Relaxed crystal structures

Tb2Rh5P2 (P4/mmm), relaxed in r2SCAN:
{"group": "P4/mmm", "cell": {"a": 4.074, "c": 8.7}, "sites": [["Tb", "1a", 0, 0, 0], ["Tb", "1b", 0, 0, 0.5], ["Rh", "1c", 0.5, 0.5, 0], ["Rh", "4i", 0, 0.5, 0.2422], ["P", "2h", 0.5, 0.5, 0.3591]]}

Tb2PS (R-3m), relaxed in r2SCAN:
{"group": "R-3m", "cell": {"a": 3.976, "c": 19.509}, "sites": [["Tb", "6c", 0, 0, 0.2528], ["P", "3a", 0, 0, 0], ["S", "3b", 0, 0, 0.5]]}

Tb2PBr2 (P-3m1), relaxed in r2SCAN:
{"group": "P-3m1", "cell": {"a": 4.012, "c": 10.119}, "sites": [["P", "1a", 0, 0, 0], ["Tb", "2d", "1/3", "2/3", 0.1509], ["Br", "2d", "2/3", "1/3", 0.3305]]}

Tb3PS2 (Immm), relaxed in r2SCAN:
{"group": "Immm", "cell": {"a": 3.958, "b": 11.893, "c": 5.585}, "sites": [["P", "2a", 0, 0, 0], ["S", "4g", 0, 0.3325, 0], ["Tb", "2c", 0.5, 0.5, 0], ["Tb", "4h", 0, 0.3386, 0.5]]}

Tb3PS2 (Immm), relaxed in PBEsol:
{"group": "Immm", "cell": {"a": 3.913, "b": 11.748, "c": 5.524}, "sites": [["P", "2a", 0, 0, 0], ["S", "4g", 0, 0.3329, 0], ["Tb", "2c", 0.5, 0.5, 0], ["Tb", "4h", 0, 0.337, 0.5]]}

Tb7P2S6 (Fm-3m), relaxed in r2SCAN:
{"group": "Fm-3m", "cell": {"a": 11.165}, "sites": [["Tb", "4b", 0.5, 0.5, 0.5], ["Tb", "24d", 0, 0.25, 0.25], ["P", "8c", 0.25, 0.25, 0.25], ["S", "24e", 0.2526, 0, 0]]}

Tb8P2S7 (P-31m), relaxed in r2SCAN:
{"group": "P-31m", "cell": {"a": 6.827, "c": 9.663}, "sites": [["Tb", "2c", "1/3", "2/3", 0], ["Tb", "6k", 0.667, 0, 0.3362], ["S", "6k", 0.338, 0, 0.1645], ["S", "1b", 0, 0, 0.5], ["P", "2d", "1/3", "2/3", 0.5]]}

Tb8P2Se7 (P-31m), relaxed in r2SCAN:
{"group": "P-31m", "cell": {"a": 7.013, "c": 9.971}, "sites": [["Tb", "2c", "1/3", "2/3", 0], ["Tb", "6k", 0.6575, 0, 0.3428], ["Se", "6k", 0.3298, 0, 0.1648], ["Se", "1b", 0, 0, 0.5], ["P", "2d", "1/3", "2/3", 0.5]]}

Tb5P2S3 (Immm), relaxed in r2SCAN:
{"group": "Immm", "cell": {"a": 3.966, "b": 19.803, "c": 5.601}, "sites": [["S", "2a", 0, 0, 0], ["S", "4g", 0, 0.2002, 0], ["P", "4g", 0, 0.3994, 0], ["Tb", "2c", 0.5, 0.5, 0], ["Tb", "4h", 0, 0.1976, 0.5], ["Tb", "4h", 0, 0.4004, 0.5]]}

Tb12P3Se10 (R3), relaxed in r2SCAN:
{"group": "R3", "cell": {"a": 14.671, "c": 9.91}, "sites": [["Tb", "9b", 0.3077, 0.0689, 0], ["Tb", "9b", 0.6072, 0.1494, 0.9964], ["Tb", "9b", 0.2227, 0.3071, 0.0052], ["Tb", "9b", 0.1466, 0.5279, -0.0035], ["P", "9b", 0.3069, 0.0758, 0.4998], ["Se", "3a", 0, 0, 0.4958], ["Se", "9b", 0.6918, 0.9241, 0.5027], ["Se", "9b", 0.6161, 0.1545, 0.4994], ["Se", "9b", 0.3863, 0.8436, 0.4988]]}

Tb12P3Se10 (P-1), relaxed in r2SCAN:
{"group": "P-1", "cell": {"a": 7.054, "b": 9.079, "c": 10.734, "alpha": 75.21, "beta": 70.71, "gamma": 74.89}, "sites": [["Tb", "2i", 0.0949, 0.5343, 0.155], ["Tb", "2i", 0.1546, 0.0886, 0.3079], ["Tb", "2i", 0.2134, 0.6075, 0.4641], ["Tb", "2i", 0.2974, 0.1622, 0.6106], ["Tb", "2i", 0.4, 0.6865, 0.7733], ["Tb", "2i", 0.4627, 0.238, 0.9288], ["P", "1e", 0.5, 0.5, 0], ["P", "2i", 0.1926, 0.3457, 0.384], ["Se", "2i", 0.0357, 0.2695, 0.0757], ["Se", "2i", 0.1169, 0.815, 0.2284], ["Se", "2i", 0.2724, 0.8824, 0.5378], ["Se", "2i", 0.3475, 0.4219, 0.6937], ["Se", "2i", 0.4198, 0.967, 0.8455]]}

Tb12P3Se10 (R-3m), relaxed in r2SCAN:
{"group": "R-3m", "cell": {"a": 4.069, "c": 130.228}, "sites": [["P", "3a", 0, 0, 0], ["P", "6c", 0, 0, 0.3844], ["Tb", "6c", 0, 0, 0.3451], ["Tb", "6c", 0, 0, 0.0394], ["Tb", "6c", 0, 0, 0.7293], ["Tb", "6c", 0, 0, 0.4233], ["Tb", "6c", 0, 0, 0.1145], ["Tb", "6c", 0, 0, 0.8091], ["Se", "6c", 0, 0, 0.6922], ["Se", "6c", 0, 0, 0.0766], ["Se", "6c", 0, 0, 0.7689], ["Se", "6c", 0, 0, 0.4613], ["Se", "6c", 0, 0, 0.1533]]}
